Relaxed structures: P63/mmc Os(10-11) on 4H SiC(11-20)

4 cells of Os(10-11) on 1 of SiC(11-20), with [1-210] along [1-100]; the film is strained by +2.3% and −2.4% in the plane and +0.1% along its normal. The learned potential PET-MAD placed the film on the substrate, for up to three pairs of terminations. DFT then relaxed up to 6 Å on each side of the interface, with the rest of the substrate held and the rest of the film rigid, and the same atoms of each slab alone.

The interface (C48Os48Si48), relaxed in r2SCAN+rVV10:
144
Lattice="5.3243 0 0 0 10.0628 0 0 0 43.2" pbc="T T F"
C 2.645 1.851 6.927
C 2.679 6.88 6.931
C 0.902 4.351 7.008
C 4.418 9.383 7.01
Si 2.85 0.123 7.169
Si 1.081 2.62 7.196
Si 2.468 5.153 7.172
Si 4.242 7.652 7.198
Si 3.545 2.509 8.418
Si 5.302 5.022 8.444
Si 1.777 7.544 8.418
Si 0.018 10.053 8.446
C 5.302 1.866 8.465
C 3.55 4.388 8.462
C 0.02 6.898 8.465
C 1.769 9.423 8.462
C 2.665 1.886 10.003
Si 0.885 2.518 10.033
C 0.871 4.41 10.015
Si 2.649 5.029 10.029
C 2.658 6.919 10.002
Si 4.438 7.549 10.034
C 4.45 9.441 10.018
Si 2.672 10.06 10.03
Si 3.547 2.513 11.547
Si 1.776 7.545 11.547
C 5.322 1.882 11.554
C 3.547 4.406 11.551
Si 5.322 5.027 11.553
C 0.002 6.913 11.554
C 1.777 9.437 11.551
Si 0.002 10.059 11.553
C 2.662 1.884 13.088
Si 0.887 2.515 13.088
C 0.887 4.407 13.088
Si 2.662 5.03 13.088
C 2.662 6.916 13.088
Si 4.437 7.546 13.088
C 4.437 9.438 13.088
Si 2.662 10.062 13.088
C 0 1.884 14.625
Si 3.549 2.515 14.625
C 3.549 4.407 14.625
Si 0 5.03 14.625
C 0 6.916 14.625
Si 1.775 7.546 14.625
C 1.775 9.438 14.625
Si 0 10.062 14.625
C 2.662 1.884 16.162
Si 0.887 2.515 16.162
C 0.887 4.407 16.162
Si 2.662 5.03 16.162
C 2.662 6.916 16.162
Si 4.437 7.546 16.162
C 4.437 9.438 16.162
Si 2.662 10.062 16.162
C 0 1.884 17.699
Si 3.549 2.515 17.699
C 3.549 4.407 17.699
Si 0 5.03 17.699
C 0 6.916 17.699
Si 1.775 7.546 17.699
C 1.775 9.438 17.699
Si 0 10.062 17.699
Si 2.663 0 19.24
C 2.663 1.885 19.233
Si 0.89 2.516 19.241
C 0.884 4.408 19.239
Si 2.66 5.029 19.235
C 2.66 6.915 19.229
Si 4.432 7.548 19.23
C 4.439 9.44 19.242
Si 1.765 7.555 20.749
Si 0.004 0 20.785
C 0.003 1.883 20.792
Si 3.56 2.519 20.758
C 3.547 4.405 20.772
Si 5.317 5.032 20.774
C 5.321 6.92 20.765
C 1.777 9.442 20.782
C 2.666 1.868 22.27
Si 0.885 2.512 22.339
C 0.89 4.386 22.3
Si 2.639 5.038 22.301
C 2.676 6.897 22.252
Si 4.433 7.553 22.303
C 4.431 9.435 22.323
Si 2.673 10.061 22.335
Si 3.321 2.608 23.831
C 3.525 4.418 23.786
Si 5.292 4.977 23.824
C 0.008 6.856 23.755
Si 1.811 7.554 23.755
C 1.769 9.378 23.787
Si 0.023 10.004 23.876
C 0.273 1.807 23.968
Os 1.789 1.956 25.641
Os 3.159 6.957 25.742
Os 4.494 1.882 25.761
Os 0.448 6.898 25.776
Os 1.815 9.302 25.937
Os 3.157 4.275 25.952
Os 4.471 9.297 26.042
Os 0.486 4.271 26.078
Os 0.49 0.733 27.717
Os 3.113 0.758 27.701
Os 1.845 5.781 27.711
Os 4.483 5.782 27.758
Os 1.822 3.092 28.053
Os 4.465 3.092 28.057
Os 0.477 8.13 28.052
Os 3.12 8.116 28.053
Os 0.478 4.61 29.82
Os 3.143 4.603 29.83
Os 1.801 9.64 29.824
Os 4.466 9.655 29.811
Os 3.135 1.89 30.146
Os 1.809 6.93 30.149
Os 0.477 1.901 30.153
Os 4.472 6.933 30.16
Os 1.808 3.438 31.873
Os 4.47 3.438 31.873
Os 0.477 8.47 31.873
Os 3.139 8.47 31.873
Os 1.806 0.734 32.218
Os 4.469 0.734 32.218
Os 0.475 5.766 32.218
Os 3.138 5.766 32.218
Os 0.478 2.258 33.994
Os 3.14 2.258 33.994
Os 1.809 7.289 33.994
Os 4.472 7.289 33.994
Os 1.808 4.57 34.301
Os 4.47 4.57 34.301
Os 0.477 9.601 34.301
Os 3.139 9.601 34.301
Os 1.81 1.154 35.99
Os 4.472 1.154 35.99
Os 0.479 6.186 35.99
Os 3.141 6.186 35.99
Os 0.477 3.429 36.273
Os 3.139 3.429 36.273
Os 1.808 8.46 36.273
Os 4.47 8.46 36.273

The strained slab of P63/mmc Os(10-11) alone (Os48), relaxed in r2SCAN+rVV10:
48
Lattice="5.3243 0 0 0 10.0628 0 0 0 24" pbc="T T F"
Os 1.784 2.026 6.75
Os 4.446 2.026 6.75
Os 0.453 7.057 6.75
Os 3.115 7.057 6.75
Os 0.452 4.299 7.046
Os 3.115 4.299 7.046
Os 1.784 9.331 7.046
Os 4.446 9.331 7.046
Os 0.452 0.848 8.704
Os 3.115 0.848 8.704
Os 1.784 5.879 8.704
Os 4.446 5.879 8.704
Os 1.783 3.17 9.025
Os 4.446 3.17 9.025
Os 0.452 8.202 9.025
Os 3.114 8.202 9.025
Os 0.452 4.69 10.806
Os 3.115 4.69 10.806
Os 1.784 9.722 10.806
Os 4.446 9.722 10.806
Os 0.452 1.978 11.148
Os 3.115 1.978 11.148
Os 1.783 7.01 11.148
Os 4.446 7.01 11.148
Os 1.784 3.518 12.859
Os 4.446 3.518 12.859
Os 0.453 8.55 12.859
Os 3.115 8.55 12.859
Os 1.783 0.814 13.203
Os 4.445 0.814 13.203
Os 0.452 5.845 13.203
Os 3.114 5.845 13.203
Os 0.455 2.338 14.98
Os 3.117 2.338 14.98
Os 1.785 7.369 14.98
Os 4.448 7.369 14.98
Os 1.784 4.65 15.286
Os 4.446 4.65 15.286
Os 0.453 9.681 15.286
Os 3.115 9.681 15.286
Os 1.786 1.234 16.976
Os 4.448 1.234 16.976
Os 0.455 6.266 16.976
Os 3.117 6.266 16.976
Os 0.453 3.508 17.258
Os 3.115 3.508 17.258
Os 1.784 8.54 17.258
Os 4.446 8.54 17.258
